Relaxed structures: amorphous Co62B33W5

A learned potential made each cell by melting and quenching, and DFT then relaxed it at 0 K.

A cell of the glass, with its volume free (B33Co61W5), relaxed in r2SCAN:
99
Lattice="9.6979 0 0 0 9.6979 0 0 0 9.6979" pbc="T T T"
Co 4.887 3.12 0.138
Co 7.371 6.38 0.089
Co 8.611 4.167 0.216
B 6.897 3.013 0.318
Co 1.409 4.353 0.535
B 2.043 6.633 0.575
B 6.39 4.729 0.67
B 4.98 7.839 0.665
Co 3.545 5.193 1.243
B 8.691 7.451 1.275
Co 0.89 8.186 1.28
Co 6.831 8.412 1.259
Co 6.393 1.285 1.37
B 4.388 1.545 1.399
Co 0.51 2.366 1.547
Co 2.571 0.415 1.667
Co 2.994 2.907 1.792
Co 3.286 7.595 1.904
Co 5.618 6.274 1.959
B 0.58 0.402 2.109
Co 7.882 2.985 2.089
B 7.609 6.323 2.141
Co 4.817 9.325 2.151
Co 9.386 4.789 2.274
W 5.483 3.68 2.453
Co 1.702 5.99 2.668
Co 8.598 9.162 2.701
B 1.427 3.863 2.76
B 9.036 1.397 2.873
B 6.611 9.498 2.923
B 3.852 6.02 3.075
Co 9.238 6.884 3.188
B 3.303 9.106 3.37
B 4.707 7.61 3.55
Co 1.285 8.763 3.604
W 4.38 1.684 3.702
Co 7.458 4.993 3.734
Co 6.826 7.48 3.693
W 1.666 1.733 3.783
Co 3.263 4.218 3.762
Co 7.184 1.509 3.876
Co 9.207 3.065 3.962
B 7.478 9.185 4.537
B 6.084 3.306 4.587
Co 5.502 9.37 4.589
Co 1.131 4.69 4.713
Co 2.933 7.073 4.661
W 5.264 5.646 4.784
B 0.874 6.77 4.778
Co 9.251 0.472 4.861
B 9.08 5.756 4.929
Co 3.119 9.631 5.233
B 4.406 3.539 5.305
Co 8.696 7.768 5.334
B 4.511 7.999 5.508
B 1.389 0.699 5.837
B 9.192 4.195 5.783
Co 7.641 2.817 5.866
Co 5.364 1.802 6.02
Co 2.913 2.324 5.952
Co 0.384 2.363 6.072
Co 3.034 4.99 6.061
Co 1.182 8.361 6.064
Co 6.455 7.655 6.166
B 5.979 3.859 6.292
Co 7.565 5.351 6.288
Co 7.285 0.18 6.505
B 2.245 6.782 6.769
B 3.042 8.358 6.845
Co 0.375 5.9 6.88
B 5.517 5.322 7.075
Co 4.292 6.847 7.082
Co 4.827 9.403 7.07
Co 9.575 0.198 7.38
B 8.359 1.766 7.369
Co 2.411 0.392 7.631
Co 4.316 3.592 7.57
W 1.657 3.673 7.615
B 4.116 1.569 7.726
Co 8.97 3.646 7.739
Co 8.418 7.55 7.67
B 6.679 6.417 7.845
Co 6.305 1.817 8.206
B 8.37 5.532 8.226
Co 6.649 4.291 8.389
Co 1.13 8.005 8.417
Co 2.532 5.807 8.516
Co 6.075 8.206 8.645
Co 3.41 8.067 9.121
Co 4.963 5.894 9.212
Co 2.659 2.136 9.272
B 0.493 2.673 9.255
B 3.23 4.085 9.301
B 6.848 0.204 9.426
Co 4.623 0.425 9.428
Co 8.409 1.66 9.383
Co 0.918 0.501 9.546
Co 8.647 8.875 9.495
Co 0.13 6.26 9.552

A cell of the glass, with its volume free (B33Co63W5), relaxed in r2SCAN:
101
Lattice="9.7721 0 0 0 9.7721 0 0 0 9.7721" pbc="T T T"
Co 0.694 3.86 0.027
Co 3.558 3.629 0.074
Co 6.322 0.764 0.348
B 5.615 2.907 0.292
B 8.519 0.975 0.359
B 2.816 1.562 0.403
Co 5.249 6.882 0.392
B 7.767 9.133 0.378
Co 9.712 9.029 0.495
Co 0.765 1.505 0.586
W 4.063 9.193 0.65
Co 7.594 2.708 0.941
Co 9.463 5.982 1.016
Co 2.151 5.491 1.131
Co 7.597 7.374 1.121
B 6.189 8.692 1.149
B 1.987 0.076 1.248
B 8.848 4.111 1.183
Co 6.868 5.094 1.415
B 3.548 6.985 1.427
Co 4.451 1.932 1.564
Co 1.614 7.802 1.592
Co 2.182 2.942 1.863
Co 4.482 5.076 2.022
B 0.691 4.367 2.163
Co 8.006 0.365 2.259
B 6.441 1.681 2.27
Co 9.576 2.468 2.467
Co 5.467 0.02 2.691
Co 0.689 0.191 2.81
W 5.528 7.317 2.875
Co 9.119 7.918 2.869
Co 3.071 9.178 2.943
B 3.998 3.285 2.964
Co 6.104 3.427 3.004
B 7.603 6.374 2.977
Co 8.611 4.63 3.067
Co 0.814 6.15 3.212
Co 3.099 6.787 3.433
B 4.916 1.875 3.569
Co 2.584 4.484 3.657
B 1.41 8.151 3.692
B 8.644 1.46 3.888
Co 2.798 1.861 3.895
B 0.869 3.405 3.87
B 4.462 5.555 4.228
Co 6.748 1.275 4.347
B 6.35 8.965 4.304
B 8.71 5.98 4.438
B 1.871 0.055 4.492
Co 6.504 5.274 4.463
Co 0.524 1.609 4.84
Co 7.413 7.411 4.846
Co 8.597 9.443 4.784
W 4.364 0.123 4.984
B 6.469 3.111 5.014
Co 4.526 3.586 4.993
Co 8.473 3.446 5.108
Co 0.672 5.056 5.204
Co 0.082 7.475 5.198
Co 4.953 7.351 5.405
Co 2.531 8.121 5.433
Co 3.01 5.654 5.802
W 2.156 3.212 5.913
B 5.008 5.376 6.018
Co 6.606 9.207 6.329
Co 2.194 0.627 6.365
Co 8.264 1.442 6.382
Co 5.636 1.818 6.494
Co 8.588 5.721 6.54
Co 6.472 4.195 6.725
B 8.268 7.98 6.666
B 0.55 1.659 6.903
B 3.705 1.74 6.922
Co 0.162 9.191 6.962
B 8.184 3.395 7.207
Co 1.099 6.734 7.199
Co 6.557 6.666 7.159
Co 0.294 3.923 7.302
Co 4.146 3.758 7.44
B 2.126 8.492 7.361
W 4.272 9.135 7.494
Co 4.296 6.373 7.694
B 6.152 0.571 8.028
Co 8.112 0.071 8.302
Co 2.042 2.37 8.28
Co 2.285 4.984 8.303
Co 6.802 2.502 8.443
B 0.106 5.485 8.501
Co 9.2 2.164 8.576
Co 8.774 7.281 8.6
B 0.907 8.233 8.641
Co 4.413 1.528 8.832
Co 6.388 8.345 8.784
Co 2.122 0.052 8.903
Co 8.148 4.611 8.902
Co 5.665 4.708 9.077
Co 2.807 7.393 9.148
B 6.998 6.291 9.263
B 0.994 6.665 9.471
B 3.837 5.599 9.67

A cell of the glass, with its volume free (B33Co61W5), relaxed in r2SCAN:
99
Lattice="9.6898 0 0 0 9.6898 0 0 0 9.6898" pbc="T T T"
Co 9.506 2.777 0.11
B 7.607 6.654 0.238
Co 1.237 0.779 0.46
B 8.331 1.202 0.634
B 6.689 3.863 0.6
Co 8.414 4.907 0.721
B 9.506 6.846 0.739
Co 8.619 8.674 0.787
Co 3.641 6.266 0.881
Co 6.261 7.86 0.883
Co 1.817 7.787 1.188
B 3.938 0.704 1.291
Co 2.543 4.057 1.433
B 2.713 2.037 1.548
B 0.331 4.09 1.57
Co 6.097 5.493 1.663
Co 4.067 8.436 1.718
Co 6.776 0.386 1.774
W 5.106 2.735 1.82
Co 7.728 2.677 1.867
B 4.213 4.842 2.111
Co 8.163 6.72 2.328
Co 9.152 0.639 2.404
Co 0.871 2.488 2.535
Co 0.947 5.739 2.549
W 2.247 0.195 2.845
B 4.701 6.537 2.786
B 8.038 8.683 2.809
Co 0.354 8.043 2.956
Co 8.635 4.371 3.12
Co 6.165 8.048 3.148
Co 4.771 0.481 3.244
B 6.44 1.62 3.236
B 2.699 4.961 3.411
Co 3.048 2.898 3.473
Co 2.75 7.162 3.491
Co 4.792 4.587 3.973
B 0.359 0.738 4.104
B 4.922 2.441 4.078
Co 6.914 5.702 4.1
B 9.171 5.885 4.259
Co 7.458 0.267 4.435
Co 9.005 2.345 4.35
Co 6.762 3.136 4.366
Co 0.999 4.217 4.522
B 3.592 1.364 4.663
Co 8.253 7.642 4.674
Co 4.855 7.021 4.758
Co 1.16 8.895 4.906
B 5.628 8.887 4.882
Co 3.504 9.132 5.042
Co 1.738 1.773 5.19
Co 1.036 6.648 5.291
Co 3.041 5.283 5.511
Co 5.404 1.071 5.552
B 6.209 4.62 5.67
B 7.649 1.864 5.762
Co 3.88 3.024 5.834
Co 8.273 4.395 5.754
B 3.15 7.286 5.77
B 0.261 2.955 6.068
B 7.006 8.539 6.14
Co 9.482 0.769 6.199
B 8.983 6.205 6.223
B 1.988 3.464 6.292
Co 6.852 6.445 6.532
B 4.648 6.475 6.581
Co 6.284 2.877 6.821
Co 9.036 8.245 6.797
Co 2.006 8.412 6.943
Co 3.252 0.96 7.042
Co 0.649 4.757 7.049
W 4.914 8.577 7.121
Co 7.112 0.566 7.228
Co 4.919 4.729 7.166
B 0.786 6.775 7.396
Co 8.559 2.668 7.498
B 5.196 1.212 7.724
Co 1.188 2.163 7.825
B 4.555 2.877 7.869
B 1.315 0.23 7.969
Co 2.813 3.907 8.053
W 3.047 6.462 8.089
Co 8.742 6.245 8.324
Co 7.008 4.484 8.362
Co 7.223 8.143 8.38
Co 9.092 0.525 8.586
B 9.029 4.269 8.554
Co 5.608 6.396 8.738
Co 0.69 8.109 8.945
Co 2.948 9.173 9.123
Co 6.564 2.104 9.255
B 7.251 0.129 9.435
Co 3.649 1.945 9.376
B 4.436 7.862 9.422
Co 5.265 0.051 9.463
Co 4.748 4.262 9.545
W 1.19 5.319 9.518
B 1.837 2.874 9.617

A cell of the glass, with its volume free (B33Co63W5), relaxed in r2SCAN:
101
Lattice="9.7651 0 0 0 9.7651 0 0 0 9.7651" pbc="T T T"
Co 1.161 5.3 0.059
W 4.189 1.775 0.476
Co 4.81 9.139 0.694
B 1.796 1.943 0.851
B 7.659 0.157 1.034
Co 0.179 0.655 0.976
Co 8.022 2.245 1.031
B 5.394 7.211 1.067
B 8.712 8.495 1.216
B 0.406 6.635 1.337
Co 6.871 5.749 1.425
Co 2.404 6.978 1.352
Co 8.88 4.551 1.458
Co 4.429 5.585 1.539
Co 2.511 9.666 1.477
Co 2.742 3.875 1.711
Co 6.002 3.535 1.798
Co 6.643 8.439 2.064
Co 6.234 1.165 2.167
B 2.786 1.815 2.291
Co 0.498 2.815 2.341
Co 8.541 6.86 2.393
Co 0.65 8.415 2.372
B 4.371 2.621 2.538
Co 4.138 7.798 2.663
Co 1.026 5.318 2.801
B 3.073 5.805 3.049
W 8.585 0.377 3.051
B 2.388 8.831 3.326
W 4.253 0.387 3.446
Co 6.028 6.468 3.398
Co 1.361 0.85 3.489
B 6.575 4.478 3.478
Co 7.92 2.88 3.566
B 9.299 4.335 3.68
Co 4.561 4.579 3.659
B 9.568 7.026 4.021
Co 5.607 2.511 4.15
Co 3.01 2.63 4.064
Co 1.903 7.113 4.112
B 5.685 8.418 4.051
Co 7.655 8.069 4.215
Co 7.921 5.547 4.548
Co 0.29 8.833 4.646
Co 0.817 3.224 4.729
Co 6.627 0.484 4.765
Co 4.085 6.997 4.849
Co 2.605 4.882 5.04
Co 9.191 1.357 5.223
Co 0.368 5.607 5.328
Co 2.546 9.264 5.313
B 4.259 3.525 5.363
B 1.722 1.369 5.453
B 8.332 9.386 5.527
Co 6.227 4.221 5.701
B 4.512 5.294 5.815
B 6.932 2.257 5.851
Co 8.597 3.552 5.934
Co 6.288 6.871 5.9
Co 4.861 8.947 5.902
Co 4.062 1.549 6.039
B 2.439 2.984 6.029
Co 8.738 7.374 6.04
B 1.509 7.512 6.037
B 6.023 0.89 6.726
B 2.49 0.661 6.995
Co 3.11 6.285 7.008
Co 7.048 8.974 7.084
W 0.307 9.367 7.065
Co 0.773 2.101 7.201
Co 3.78 3.912 7.222
W 1.165 4.471 7.331
Co 8.128 5.478 7.256
Co 8.076 1.561 7.542
B 5.075 7.712 7.494
Co 5.58 5.612 7.648
Co 2.61 8.418 7.643
Co 0.586 6.79 7.748
Co 5.662 2.516 7.797
B 8.857 3.513 7.86
B 3.541 1.952 7.984
B 8.464 7.652 7.957
Co 4.533 0.066 8.085
B 9.701 1.042 8.769
B 3.008 5.174 8.791
Co 2.034 0.729 8.94
B 9.227 4.835 8.929
B 2.23 6.822 8.972
Co 2.434 3.222 9.128
Co 6.513 7.724 9.109
Co 8.498 9.228 9.114
Co 4.173 6.971 9.176
Co 6.472 0.676 9.278
Co 7.27 4.259 9.291
Co 0.108 2.937 9.533
Co 4.683 4.154 9.46
B 5.822 5.824 9.611
B 3.004 8.651 9.603
B 6.239 2.634 9.738
Co 8.691 6.63 9.668
Co 0.92 8.329 9.67
